Relaxed structures from a DFT study of one Zn atom on free-standing monolayer h-BN with a 21.8° tilt boundary of pentagons and heptagons, with N-N bonds

They can include metastable forms and reference structures, such as a clean host or a free molecule. Learned potentials proposed many of the starting structures, and made any amorphous part.

A slab (B48N48Zn), relaxed in r2SCAN+rVV10:
97
Lattice="13.253 0 0 0 19.338 0 0 0 14" pbc="T T F"
N 9.567 19.331 5.34
B 10.43 1.103 5.437
N 2.943 19.331 5.355
N 5.178 0.711 5.526
N 11.806 0.711 5.474
B 3.805 1.103 5.467
B 3.806 18.227 5.508
B 10.43 18.227 5.485
N 11.806 18.619 5.503
N 5.178 18.62 5.55
B 1.548 19.335 5.61
B 8.174 19.336 5.614
N 0.978 1.361 5.74
N 7.606 1.361 5.747
B 6.196 1.682 5.739
B 12.822 1.683 5.717
N 3.313 2.395 5.677
N 9.94 2.396 5.656
B 1.887 2.522 5.825
B 8.515 2.523 5.819
N 3.313 16.943 5.762
N 9.94 16.945 5.757
B 6.196 17.656 5.799
B 12.822 17.655 5.777
N 0.978 17.977 5.787
N 7.606 17.979 5.8
N 5.701 3.06 5.919
N 12.327 3.06 5.901
B 4.288 3.406 5.949
B 10.914 3.407 5.931
B 1.887 16.819 5.908
B 8.514 16.821 5.914
B 10.915 15.939 6.048
N 5.701 16.284 6.017
N 12.327 16.284 6.004
N 1.417 3.858 6.099
N 8.045 3.859 6.095
B 4.288 15.938 6.053
B 0.005 4.134 6.153
B 6.633 4.135 6.159
N 1.418 15.489 6.211
N 8.045 15.49 6.219
N 3.807 4.723 6.269
N 10.434 4.723 6.256
B 2.371 4.924 6.34
B 8.998 4.926 6.331
B 0.006 15.213 6.267
B 6.633 15.213 6.275
N 12.79 5.475 6.448
N 3.807 14.625 6.388
N 10.434 14.628 6.39
N 6.163 5.476 6.451
B 4.758 5.786 6.518
B 11.384 5.786 6.509
B 2.371 14.423 6.457
B 8.998 14.425 6.462
B 4.758 13.561 6.629
B 11.384 13.562 6.628
N 6.164 13.873 6.571
N 12.79 13.873 6.566
N 1.891 6.231 6.698
N 8.519 6.232 6.69
B 0.47 6.528 6.745
B 7.098 6.529 6.744
N 4.294 7.121 6.831
N 10.921 7.122 6.823
B 0.471 12.816 6.847
N 1.892 13.115 6.808
N 8.519 13.116 6.813
N 4.294 12.22 6.918
N 10.921 12.221 6.918
B 7.098 12.816 6.852
B 2.866 7.25 6.997
B 9.493 7.251 6.989
B 5.204 8.261 7.033
B 11.83 8.261 7.029
N 6.614 7.877 7.057
N 13.24 7.876 7.058
B 5.204 11.075 7.085
B 11.83 11.075 7.082
N 6.614 11.46 7.128
N 13.24 11.46 7.124
B 2.866 12.087 7.082
B 9.493 12.088 7.085
N 4.655 9.666 7.192
N 11.281 9.666 7.189
N 9.008 8.486 7.446
B 0.983 8.833 7.397
B 7.61 8.833 7.395
B 3.213 9.663 7.419
B 9.841 9.663 7.417
B 0.983 10.493 7.43
B 7.61 10.493 7.432
N 2.381 8.486 7.452
N 2.382 10.838 7.5
N 9.009 10.838 7.502
Zn 11.704 19.287 8.66

A slab (B48N48Zn), relaxed in r2SCAN+rVV10:
97
Lattice="13.253 0 0 0 19.338 0 0 0 14" pbc="T T F"
N 2.952 19.33 5.386
N 9.577 19.33 5.35
N 11.815 0.709 5.518
B 3.815 1.1 5.504
B 10.44 1.101 5.47
B 3.815 18.225 5.531
B 10.44 18.224 5.499
N 11.815 18.617 5.537
N 5.188 0.708 5.556
N 5.188 18.618 5.573
B 1.557 19.332 5.645
B 8.184 19.332 5.633
N 3.322 2.39 5.726
N 9.949 2.391 5.702
N 0.987 1.356 5.788
N 7.616 1.356 5.784
B 6.206 1.677 5.78
B 12.831 1.678 5.767
N 3.322 16.94 5.778
N 9.949 16.94 5.758
B 6.206 17.652 5.812
B 12.831 17.652 5.801
N 0.987 17.973 5.815
N 7.616 17.974 5.812
B 1.897 2.516 5.878
B 8.524 2.517 5.868
B 1.897 16.814 5.923
B 8.524 16.814 5.916
N 5.711 3.053 5.971
N 12.336 3.053 5.961
B 4.298 3.399 6.004
B 10.924 3.4 5.991
B 10.924 15.933 6.049
N 5.711 16.279 6.023
N 12.336 16.279 6.015
B 4.298 15.932 6.058
N 8.055 3.85 6.158
N 1.427 3.85 6.16
B 0.015 4.127 6.215
B 6.642 4.127 6.218
N 1.427 15.482 6.214
N 8.055 15.483 6.214
N 3.817 4.714 6.331
N 10.443 4.713 6.325
B 0.015 15.206 6.271
B 6.642 15.206 6.273
B 2.381 4.916 6.4
B 9.008 4.916 6.397
N 3.817 14.618 6.384
N 10.443 14.62 6.383
N 6.173 5.467 6.511
N 12.799 5.467 6.509
B 2.381 14.416 6.455
B 9.008 14.417 6.455
B 4.768 5.778 6.574
B 11.394 5.777 6.571
B 4.768 13.554 6.626
B 11.394 13.555 6.626
N 6.173 13.865 6.566
N 12.799 13.866 6.565
N 1.901 6.224 6.752
N 8.528 6.224 6.751
B 0.48 6.521 6.798
B 7.107 6.521 6.798
B 0.48 12.81 6.849
B 7.107 12.81 6.849
N 1.902 13.108 6.806
N 8.529 13.109 6.807
N 4.304 7.116 6.878
N 10.93 7.115 6.875
N 4.304 12.215 6.922
N 10.93 12.216 6.921
B 2.876 7.246 7.042
B 9.503 7.246 7.04
N 6.623 7.872 7.099
N 13.249 7.872 7.099
B 5.213 8.257 7.07
B 11.84 8.257 7.069
B 5.214 11.071 7.097
B 11.84 11.071 7.096
N 6.623 11.456 7.136
N 13.249 11.456 7.135
B 2.876 12.083 7.087
B 9.503 12.083 7.087
N 4.664 9.663 7.217
N 11.291 9.663 7.215
B 0.993 8.832 7.429
B 7.62 8.832 7.429
B 3.223 9.662 7.444
B 9.85 9.662 7.442
B 0.993 10.491 7.448
B 7.62 10.491 7.448
N 2.391 8.486 7.486
N 9.018 8.485 7.485
N 2.392 10.837 7.515
N 9.018 10.837 7.514
Zn 10.858 0.048 8.65

A slab (B48N48Zn), relaxed in r2SCAN+rVV10:
97
Lattice="13.253 0 0 0 19.338 0 0 0 14" pbc="T T F"
N 2.939 19.33 5.372
N 9.564 19.329 5.35
N 5.175 0.71 5.538
N 11.803 0.709 5.496
B 3.803 1.101 5.479
B 10.427 1.102 5.455
B 3.802 18.227 5.531
B 10.427 18.225 5.501
N 11.803 18.618 5.524
N 5.175 18.62 5.57
B 1.545 19.334 5.631
B 8.171 19.334 5.63
B 12.819 1.681 5.739
N 3.31 2.394 5.688
N 9.937 2.393 5.678
N 0.975 1.359 5.761
N 7.603 1.359 5.767
B 6.193 1.681 5.756
B 1.885 2.521 5.841
B 8.512 2.52 5.842
N 3.31 16.945 5.793
N 9.937 16.943 5.772
B 6.193 17.656 5.821
B 12.819 17.655 5.801
N 0.975 17.977 5.815
N 7.603 17.977 5.818
N 5.698 3.058 5.935
N 12.324 3.057 5.926
B 1.884 16.819 5.938
B 8.512 16.819 5.932
B 4.285 3.405 5.962
B 10.911 3.404 5.957
N 5.698 16.285 6.044
N 12.324 16.284 6.029
N 1.415 3.856 6.117
N 8.042 3.855 6.121
B 4.286 15.939 6.083
B 10.912 15.938 6.069
B 0.003 4.132 6.176
B 6.63 4.133 6.179
N 1.415 15.489 6.24
N 8.042 15.49 6.24
N 3.804 4.721 6.283
N 10.431 4.719 6.285
B 0.003 15.213 6.294
B 6.63 15.213 6.3
B 2.368 4.923 6.355
B 8.995 4.922 6.358
N 3.804 14.627 6.418
N 10.431 14.627 6.412
N 6.161 5.473 6.471
N 12.787 5.472 6.47
B 4.755 5.784 6.534
B 11.381 5.782 6.535
B 2.368 14.424 6.486
B 8.995 14.424 6.483
N 6.161 13.873 6.595
N 12.787 13.873 6.591
N 1.889 6.229 6.712
N 8.516 6.229 6.715
B 4.755 13.561 6.654
B 11.382 13.562 6.65
B 0.468 6.526 6.763
B 7.095 6.526 6.765
N 4.291 7.12 6.845
N 10.918 7.119 6.846
N 1.889 13.115 6.834
N 8.516 13.115 6.833
N 4.291 12.22 6.94
N 10.918 12.221 6.938
B 0.468 12.816 6.871
B 7.095 12.816 6.872
B 2.863 7.249 7.009
B 9.49 7.249 7.011
B 5.201 8.26 7.049
B 11.827 8.26 7.048
N 6.611 7.875 7.075
N 13.237 7.875 7.074
B 5.201 11.074 7.103
B 11.828 11.074 7.101
N 6.611 11.459 7.146
N 13.237 11.46 7.145
B 2.863 12.087 7.104
B 9.49 12.087 7.103
N 4.652 9.665 7.208
N 11.279 9.665 7.207
B 0.98 8.832 7.411
B 7.607 8.832 7.412
B 3.211 9.662 7.434
B 9.838 9.662 7.433
B 0.98 10.491 7.447
B 7.607 10.491 7.448
N 2.378 8.485 7.463
N 9.005 8.485 7.464
N 2.379 10.836 7.517
N 9.006 10.836 7.517
Zn 11.27 0.039 8.65

A slab (B48N48Zn), relaxed in r2SCAN+rVV10:
97
Lattice="13.253 0 0 0 19.338 0 0 0 14" pbc="T T F"
N 9.577 19.335 5.348
N 2.953 19.336 5.393
N 11.815 0.714 5.513
B 3.816 1.106 5.506
B 10.44 1.106 5.469
B 3.816 18.232 5.539
B 10.44 18.229 5.487
N 11.815 18.622 5.522
B 1.557 0.001 5.642
B 8.185 0 5.631
N 5.189 0.714 5.559
N 5.189 18.624 5.579
N 3.323 2.397 5.72
N 9.95 2.396 5.701
N 9.949 16.943 5.744
N 0.987 1.363 5.776
N 7.617 1.362 5.782
B 6.207 1.684 5.778
B 12.831 1.684 5.756
N 3.323 16.947 5.786
B 6.207 17.659 5.817
B 12.831 17.657 5.789
N 0.987 17.979 5.809
N 7.617 17.979 5.811
B 1.897 2.524 5.864
B 8.525 2.523 5.863
N 12.337 3.061 5.947
B 1.897 16.821 5.924
B 8.525 16.82 5.911
N 5.711 3.06 5.964
B 4.299 3.407 5.993
B 10.924 3.407 5.979
B 10.924 15.937 6.037
N 5.711 16.286 6.03
N 12.337 16.284 6.001
N 1.427 3.86 6.139
N 8.055 3.857 6.147
B 4.299 15.94 6.067
B 0.015 4.135 6.194
B 6.643 4.134 6.208
N 1.427 15.488 6.214
N 8.055 15.49 6.215
N 3.817 4.724 6.312
N 10.444 4.722 6.307
B 0.015 15.212 6.264
B 6.643 15.214 6.28
B 2.381 4.926 6.379
B 9.008 4.924 6.382
N 3.817 14.626 6.394
N 10.444 14.625 6.377
N 6.174 5.475 6.499
N 12.8 5.476 6.487
B 2.381 14.423 6.459
B 9.008 14.423 6.454
B 4.768 5.786 6.56
B 11.394 5.786 6.553
B 4.769 13.562 6.634
B 11.394 13.561 6.618
N 6.174 13.873 6.573
N 12.8 13.871 6.557
N 1.902 6.233 6.732
N 8.529 6.231 6.739
B 0.481 6.529 6.779
B 7.108 6.529 6.789
B 0.481 12.816 6.844
N 1.902 13.114 6.807
N 8.529 13.115 6.806
N 4.304 7.123 6.867
N 10.931 7.122 6.861
N 4.304 12.222 6.925
N 10.931 12.221 6.913
B 7.108 12.817 6.852
B 2.876 7.253 7.029
B 9.503 7.252 7.03
N 6.624 7.878 7.094
N 13.25 7.879 7.085
B 5.214 8.264 7.065
B 11.84 8.264 7.056
B 5.214 11.077 7.097
B 11.84 11.077 7.087
N 6.624 11.462 7.135
N 13.25 11.462 7.128
B 2.876 12.089 7.088
B 9.504 12.089 7.081
N 4.665 9.669 7.214
N 11.291 9.669 7.205
B 0.993 8.837 7.42
B 7.621 8.837 7.425
B 3.223 9.667 7.44
B 9.851 9.667 7.435
B 0.993 10.497 7.443
B 7.621 10.497 7.444
N 2.391 8.491 7.479
N 9.019 8.49 7.479
N 2.391 10.842 7.512
N 9.02 10.842 7.507
Zn 11.002 19.134 8.652

A slab (B48N48Zn), relaxed in r2SCAN+rVV10:
97
Lattice="13.253 0 0 0 19.338 0 0 0 14" pbc="T T F"
Zn 12.875 19.245 4.516
N 2.932 19.334 7.34
N 9.562 19.334 7.346
N 5.169 0.713 7.504
N 11.796 0.712 7.535
B 3.796 1.104 7.452
B 10.423 1.105 7.463
B 3.796 18.229 7.486
B 10.423 18.23 7.505
N 5.169 18.621 7.526
B 1.539 -0.001 7.609
B 8.165 -0.001 7.601
N 11.796 18.624 7.562
N 7.597 1.362 7.735
B 6.186 1.684 7.724
B 12.815 1.685 7.745
N 3.304 2.396 7.669
N 9.931 2.397 7.67
N 3.304 16.944 7.74
N 0.971 1.362 7.754
B 1.88 2.524 7.826
B 8.505 2.524 7.817
N 9.931 16.945 7.752
B 6.186 17.656 7.772
B 12.815 17.656 7.796
N 0.971 17.978 7.794
N 7.597 17.978 7.778
N 5.692 3.062 7.908
N 12.319 3.062 7.919
B 4.28 3.408 7.94
B 10.906 3.408 7.944
B 1.88 16.819 7.895
B 8.505 16.819 7.892
B 4.28 15.937 8.024
B 10.907 15.938 8.037
N 5.692 16.283 7.986
N 12.319 16.284 8.004
N 1.41 3.86 8.102
N 8.036 3.86 8.093
B 6.624 4.136 8.151
B 13.251 4.137 8.16
B 6.624 15.21 8.242
N 1.41 15.487 8.192
N 8.036 15.487 8.187
N 3.799 4.724 8.263
N 10.425 4.724 8.263
B 2.363 4.926 8.337
B 8.989 4.926 8.333
B 13.251 15.211 8.252
N 6.155 5.477 8.445
B 2.363 14.421 8.431
B 8.989 14.422 8.431
N 3.799 14.624 8.358
N 10.425 14.624 8.365
N 12.782 5.477 8.45
B 4.75 5.787 8.511
B 11.376 5.787 8.513
N 6.155 13.87 8.537
N 12.782 13.871 8.545
B 4.75 13.559 8.598
B 11.376 13.56 8.604
N 1.884 6.233 8.693
N 8.51 6.233 8.69
B 0.463 6.53 8.743
B 7.089 6.53 8.739
N 4.286 7.123 8.822
N 10.912 7.123 8.823
B 0.463 12.815 8.825
B 7.089 12.815 8.821
N 1.884 13.113 8.784
N 8.51 13.113 8.782
N 4.286 12.22 8.892
N 10.912 12.22 8.896
B 2.858 7.252 8.989
B 9.484 7.252 8.988
N 6.605 7.878 9.049
B 5.195 8.263 9.022
B 11.822 8.263 9.024
N 13.232 7.878 9.053
B 5.196 11.075 9.063
B 11.822 11.075 9.066
N 6.605 11.46 9.104
N 13.232 11.46 9.107
B 2.858 12.087 9.06
B 9.484 12.087 9.06
N 4.646 9.667 9.177
N 11.273 9.667 9.179
N 2.374 8.489 9.444
N 9 8.489 9.442
B 0.975 8.835 9.389
B 7.601 8.835 9.387
B 3.206 9.665 9.406
B 9.832 9.665 9.406
B 0.976 10.494 9.417
B 7.601 10.494 9.415
N 2.374 10.84 9.484
N 9 10.84 9.483

A slab (B48N48Zn), relaxed in r2SCAN+rVV10:
97
Lattice="13.253 0 0 0 19.338 0 0 0 14" pbc="T T F"
Zn 12.994 19.314 4.511
N 9.563 19.331 7.348
N 2.933 19.331 7.354
N 5.17 0.71 7.511
N 11.797 0.71 7.539
B 3.796 1.102 7.459
B 10.424 1.102 7.464
B 3.796 18.227 7.501
B 10.424 18.228 7.512
N 5.17 18.619 7.536
N 11.797 18.622 7.568
B 1.54 19.335 7.622
B 8.166 19.335 7.606
N 7.598 1.361 7.736
B 6.187 1.682 7.724
B 12.816 1.683 7.748
N 3.305 2.395 7.671
N 9.932 2.395 7.668
N 0.972 1.361 7.761
B 1.881 2.522 7.829
B 8.506 2.523 7.815
N 3.305 16.943 7.76
N 9.932 16.944 7.765
B 6.187 17.655 7.785
B 12.816 17.655 7.81
N 0.972 17.978 7.812
N 7.598 17.977 7.789
N 5.693 3.061 7.904
N 12.32 3.06 7.919
B 4.281 3.407 7.937
B 10.907 3.407 7.942
B 1.881 16.818 7.916
B 8.506 16.818 7.906
B 4.281 15.937 8.045
N 5.693 16.283 8.005
N 12.32 16.284 8.022
N 1.41 3.859 8.099
N 8.037 3.859 8.088
B 6.625 4.136 8.146
B 10.907 15.938 8.054
B 13.252 4.136 8.158
N 1.411 15.488 8.215
N 8.037 15.487 8.204
N 3.8 4.724 8.258
N 10.426 4.723 8.259
B 2.364 4.926 8.332
B 8.99 4.925 8.328
B -0.001 15.211 8.273
B 6.625 15.211 8.26
N 6.156 5.476 8.439
N 12.782 5.476 8.446
B 8.99 14.421 8.448
N 3.8 14.624 8.379
N 10.426 14.624 8.382
B 4.75 5.787 8.504
B 11.377 5.786 8.509
B 2.364 14.421 8.452
B 4.751 13.559 8.616
B 11.377 13.559 8.621
N 6.156 13.87 8.555
N 12.783 13.871 8.564
N 1.885 6.232 8.688
N 8.511 6.232 8.685
B 0.464 6.529 8.739
B 7.09 6.529 8.734
N 4.287 7.122 8.817
N 10.913 7.122 8.82
B 0.464 12.814 8.841
B 7.09 12.814 8.834
N 1.885 13.113 8.8
N 8.511 13.112 8.796
N 4.287 12.219 8.905
N 10.913 12.219 8.908
B 2.859 7.251 8.986
B 9.485 7.251 8.985
N 6.606 7.877 9.046
B 5.196 8.262 9.02
B 11.822 8.262 9.023
N 13.232 7.877 9.051
B 5.196 11.074 9.071
B 11.823 11.074 9.075
N 6.606 11.458 9.112
N 13.232 11.458 9.117
B 2.859 12.086 9.071
B 9.485 12.086 9.07
N 4.647 9.665 9.18
N 11.273 9.665 9.182
N 2.375 8.486 9.444
N 9 8.486 9.442
B 0.976 8.833 9.39
B 7.602 8.832 9.386
B 3.206 9.662 9.409
B 9.832 9.662 9.408
B 0.976 10.491 9.422
B 7.602 10.491 9.418
N 2.375 10.837 9.489
N 9 10.837 9.487

A slab (B48N48Zn), relaxed in r2SCAN+rVV10:
97
Lattice="13.253 0 0 0 19.338 0 0 0 14" pbc="T T F"
Zn 12.876 0.005 4.516
N 2.936 0.001 7.347
N 9.566 0.001 7.352
B 3.8 18.23 7.45
N 5.173 0.712 7.536
B 3.8 1.104 7.5
B 10.427 1.104 7.515
B 10.427 18.23 7.465
N 5.173 18.621 7.505
N 11.8 18.622 7.539
N 11.8 0.71 7.57
B 1.543 19.335 7.615
B 8.169 19.335 7.606
N 3.308 16.936 7.659
N 9.935 16.936 7.664
B 6.19 17.649 7.72
B 12.819 17.649 7.744
N 7.601 17.971 7.735
N 0.975 1.355 7.805
N 7.601 1.355 7.787
B 6.19 1.677 7.783
B 12.819 1.677 7.806
N 3.308 2.388 7.759
N 9.935 2.388 7.765
B 1.884 16.809 7.819
B 8.509 16.809 7.811
N 0.975 17.971 7.753
B 1.884 2.514 7.909
B 8.509 2.514 7.903
B 4.284 15.925 7.928
B 10.91 15.925 7.936
N 5.696 16.271 7.897
N 12.323 16.271 7.912
N 5.697 3.05 8
N 12.323 3.049 8.016
B 4.284 3.395 8.039
B 10.911 3.395 8.048
B 0.002 15.196 8.149
B 6.628 15.196 8.138
N 1.414 15.473 8.091
N 8.04 15.472 8.081
N 1.414 3.845 8.204
N 8.04 3.846 8.195
N 3.803 14.608 8.25
B 0.002 4.122 8.262
B 6.628 4.122 8.251
B 2.367 14.406 8.323
B 8.993 14.406 8.319
N 10.429 14.608 8.251
N 3.803 4.71 8.367
N 10.429 4.71 8.371
B 2.367 4.912 8.44
B 8.993 4.912 8.437
N 6.159 13.855 8.429
N 12.786 13.855 8.436
N 6.159 5.463 8.544
B 4.754 13.545 8.495
B 11.38 13.545 8.498
N 12.786 5.463 8.551
B 4.754 5.774 8.605
B 11.38 5.774 8.609
B 0.467 12.802 8.727
B 7.093 12.802 8.721
N 1.888 13.099 8.677
N 8.514 13.099 8.672
N 1.888 6.22 8.79
N 8.514 6.22 8.786
B 0.467 6.519 8.83
B 7.093 6.519 8.825
N 4.29 12.209 8.805
N 10.916 12.209 8.807
N 4.29 7.114 8.895
N 10.916 7.114 8.897
B 5.199 11.07 9.008
B 11.826 11.07 9.011
N 6.609 11.454 9.033
N 13.236 11.454 9.038
B 2.862 12.08 8.973
B 9.488 12.08 8.971
B 2.862 7.247 9.063
B 9.489 7.247 9.062
N 6.609 7.874 9.104
N 13.236 7.874 9.108
B 5.2 8.259 9.061
B 11.826 8.259 9.064
N 4.65 9.667 9.169
N 11.277 9.667 9.171
B 0.98 8.84 9.415
B 7.606 8.84 9.411
B 3.21 9.67 9.399
B 9.836 9.67 9.398
B 0.979 10.499 9.378
B 7.605 10.499 9.375
N 2.378 10.846 9.43
N 9.004 10.846 9.428
N 2.378 8.495 9.484
N 9.004 8.495 9.482

A slab (B48N48Zn), relaxed in r2SCAN+rVV10:
97
Lattice="13.253 0 0 0 19.338 0 0 0 14" pbc="T T F"
Zn 12.928 0.014 4.528
N 2.93 0.002 7.35
N 9.56 0.002 7.356
N 5.167 0.716 7.528
B 3.794 1.108 7.485
B 10.421 1.108 7.5
B 3.794 18.233 7.47
B 10.421 18.233 7.486
N 5.167 18.625 7.518
B 1.537 0.001 7.618
B 8.164 0.001 7.61
N 11.794 0.714 7.56
N 11.794 18.626 7.552
N 3.303 2.395 7.727
N 9.93 2.395 7.733
N 3.303 16.943 7.697
N 9.93 16.943 7.704
B 6.185 17.655 7.745
N 0.97 1.361 7.79
N 7.595 1.361 7.772
B 6.185 1.683 7.764
B 12.813 1.683 7.787
B 8.503 16.816 7.847
B 12.813 17.655 7.768
N 0.969 17.977 7.774
N 7.595 17.977 7.757
B 1.878 2.521 7.881
B 8.503 2.521 7.875
N 5.691 16.279 7.937
B 1.878 16.816 7.853
N 5.691 3.058 7.968
N 12.318 3.057 7.983
B 4.278 3.404 8.004
B 10.905 3.403 8.014
B 4.278 15.932 7.97
B 10.905 15.933 7.979
N 12.318 16.279 7.952
N 1.408 15.481 8.133
N 8.034 15.481 8.126
N 1.408 3.854 8.169
N 8.034 3.854 8.162
B 6.622 4.131 8.217
B 13.249 4.131 8.228
B 6.622 15.204 8.182
B 13.249 15.205 8.192
N 3.797 4.718 8.333
N 10.424 4.718 8.336
N 3.797 14.617 8.293
N 10.424 14.617 8.297
B 2.362 4.92 8.405
B 8.987 4.92 8.403
B 2.362 14.415 8.367
B 8.987 14.415 8.365
N 6.154 5.472 8.51
N 12.78 5.471 8.517
B 4.748 13.553 8.537
B 11.375 13.553 8.542
N 6.154 13.864 8.474
N 12.78 13.864 8.481
B 4.748 5.782 8.572
B 11.375 5.782 8.577
N 1.882 13.107 8.72
N 8.508 13.107 8.718
N 1.882 6.228 8.756
N 8.508 6.228 8.754
B 0.461 6.527 8.8
B 7.087 6.526 8.796
N 4.284 12.216 8.842
N 10.911 12.216 8.845
B 0.461 12.81 8.768
B 7.087 12.81 8.764
N 4.284 7.121 8.87
N 10.911 7.121 8.873
B 2.857 7.252 9.038
B 9.483 7.252 9.038
B 5.194 8.264 9.049
B 5.194 11.075 9.033
B 11.82 11.075 9.037
B 2.857 12.086 9.01
B 9.483 12.086 9.01
N 6.604 7.879 9.086
N 13.23 7.879 9.09
B 11.821 8.264 9.053
N 6.603 11.46 9.065
N 13.23 11.46 9.069
N 4.645 9.67 9.176
N 11.271 9.67 9.179
B 0.974 8.842 9.409
B 7.6 8.842 9.406
B 3.204 9.671 9.406
B 9.83 9.671 9.406
B 0.974 10.5 9.398
B 7.599 10.501 9.395
N 2.373 8.496 9.472
N 8.998 8.496 9.471
N 2.372 10.847 9.456
N 8.998 10.847 9.455

A slab (B48N48Zn), relaxed in r2SCAN+rVV10:
97
Lattice="13.253 0 0 0 19.338 0 0 0 14" pbc="T T F"
N 11.824 18.524 5.701
B 12.736 17.489 5.821
N 12.311 16.104 6.028
B 10.868 15.854 6.14
N 9.916 16.936 6.057
B 10.486 18.261 6.101
N 2.899 0.041 6.253
N 3.286 16.955 6.345
B 3.777 18.265 6.267
B 13.241 15.091 6.43
B 1.864 16.778 6.405
B 8.516 16.807 6.369
N 0.903 17.934 6.36
N 5.154 18.646 6.373
B 1.494 0.04 6.471
N 5.163 0.73 6.498
B 3.784 1.124 6.492
N 10.402 14.544 6.526
N 1.395 15.426 6.513
B 4.278 15.934 6.539
N 5.69 16.287 6.53
B 6.202 17.677 6.465
N 7.624 17.983 6.496
N 8.03 15.458 6.566
B 8.974 14.371 6.722
B 6.621 15.196 6.691
B 8.265 19.312 6.735
B 6.208 1.655 6.82
N 3.283 2.387 6.804
B 11.356 13.496 6.849
N 12.771 13.778 6.784
B 2.359 14.377 6.8
N 3.792 14.602 6.781
N 9.709 19.273 6.809
N 0.913 1.35 6.911
N 7.625 1.314 6.932
B 1.852 2.518 6.955
N 5.696 3.034 7.03
N 6.147 13.855 6.975
B 4.279 3.392 7.055
B 4.744 13.544 7.051
B 8.526 2.468 7.156
N 12.307 3.101 7.218
N 1.4 3.865 7.206
B 0.453 12.773 7.207
N 1.874 13.08 7.171
N 8.499 13.085 7.153
N 9.942 2.306 7.329
B 10.89 3.383 7.337
N 8.039 3.833 7.256
B 6.627 4.118 7.252
B 13.243 4.171 7.266
N 3.798 4.719 7.335
N 10.897 12.198 7.295
B 7.081 12.805 7.272
B 10.502 0.995 7.392
B 12.772 1.734 7.362
N 10.41 4.73 7.411
B 2.361 4.934 7.388
B 8.977 4.923 7.448
N 12.775 5.522 7.444
N 4.278 12.221 7.401
N 6.153 5.476 7.477
B 4.749 5.793 7.523
B 11.365 5.811 7.521
B 9.473 12.086 7.504
B 11.809 11.086 7.611
N 13.222 11.465 7.635
B 2.851 12.094 7.561
Zn 12.627 18.592 7.593
N 1.881 6.26 7.67
N 8.499 6.255 7.694
B 7.08 6.549 7.715
B 0.46 6.574 7.685
N 10.9 7.162 7.736
B 5.188 11.095 7.668
N 6.597 11.479 7.664
N 4.282 7.146 7.754
B 11.813 8.306 7.846
B 2.855 7.291 7.916
B 9.474 7.293 7.915
N 6.597 7.917 7.935
N 13.226 7.932 7.916
B 5.189 8.296 7.87
N 4.637 9.707 7.911
N 11.259 9.709 7.88
N 11.829 0.846 7.967
B 3.198 9.722 8.149
B 9.822 9.724 8.123
B 0.966 10.548 8.072
B 7.594 10.55 8.064
N 2.364 10.9 8.111
N 8.993 10.901 8.082
B 0.97 8.899 8.205
B 7.593 8.897 8.201
N 2.369 8.553 8.299
N 8.992 8.557 8.29

A slab (B48N48Zn), relaxed in r2SCAN+rVV10:
97
Lattice="13.253 0 0 0 19.338 0 0 0 14" pbc="T T F"
N 11.273 17.833 5.012
B 11.941 16.787 5.458
B 10.198 18.057 6.02
Zn 12.716 18.701 6.075
N 12.11 15.779 6.347
N 9.602 19.316 6.404
N 11.913 0.922 6.588
B 10.522 1.095 6.695
N 9.829 16.86 6.746
N 3.026 0.092 6.789
N 1.032 18.094 6.831
B 1.625 0.093 6.931
B 10.726 15.744 6.93
B 1.828 16.877 6.905
B 3.828 18.284 6.868
B 8.254 0.008 6.951
B 3.88 1.17 7.027
B 13.202 15.038 7.018
N 3.289 16.983 6.953
N 5.206 18.662 7.005
N 5.239 0.743 7.092
B 12.855 1.823 7.11
N 1.332 15.468 7.064
N 1.03 1.455 7.156
N 10.004 2.334 7.232
B 8.475 16.823 7.241
B 6.208 17.691 7.203
N 7.627 18.005 7.18
N 7.688 1.349 7.269
B 6.274 1.684 7.328
N 3.373 2.442 7.3
B 4.255 15.974 7.274
B 8.59 2.502 7.409
B 1.939 2.576 7.393
N 5.677 16.317 7.36
N 12.375 3.128 7.537
B 2.312 14.435 7.492
N 3.758 14.645 7.541
N 5.763 3.058 7.577
B 4.348 3.425 7.618
B 10.951 3.384 7.562
N 12.742 13.814 7.632
N 8.103 3.836 7.745
N 1.464 3.896 7.747
N 10.357 14.596 7.662
B 6.59 15.254 7.687
N 8.006 15.53 7.681
B 6.691 4.128 7.814
B 0.05 4.175 7.824
N 10.465 4.703 7.925
N 1.853 13.128 7.919
B 11.338 13.536 7.863
B 4.713 13.596 7.892
B 8.933 14.446 7.9
N 3.853 4.737 7.958
B 2.413 4.947 8.019
B 9.036 4.915 7.984
B 0.441 12.805 8.022
N 6.119 13.914 7.964
N 6.204 5.477 8.093
N 12.82 5.501 8.139
B 4.798 5.8 8.17
B 11.408 5.782 8.169
N 4.268 12.251 8.174
N 8.547 6.236 8.309
B 7.127 6.543 8.339
B 2.837 12.125 8.292
N 10.888 12.245 8.311
B 7.049 12.862 8.303
N 8.472 13.157 8.303
N 1.921 6.256 8.373
B 0.496 6.556 8.406
N 4.317 7.148 8.439
N 10.936 7.134 8.431
N 13.219 11.488 8.444
B 5.181 11.118 8.461
B 11.81 11.099 8.486
B 9.461 12.129 8.542
B 2.889 7.289 8.614
B 9.508 7.273 8.57
N 6.628 7.908 8.582
B 5.217 8.298 8.555
B 11.837 8.285 8.59
N 4.651 9.714 8.624
N 6.584 11.504 8.573
N 13.251 7.914 8.654
N 11.274 9.703 8.676
B 3.21 9.727 8.839
B 0.974 10.546 8.8
N 2.366 10.903 8.798
B 0.991 8.891 8.918
B 7.613 8.877 8.889
B 9.832 9.706 8.905
B 7.588 10.539 8.896
N 9.011 8.531 8.959
N 2.393 8.554 8.988
N 8.99 10.884 8.972
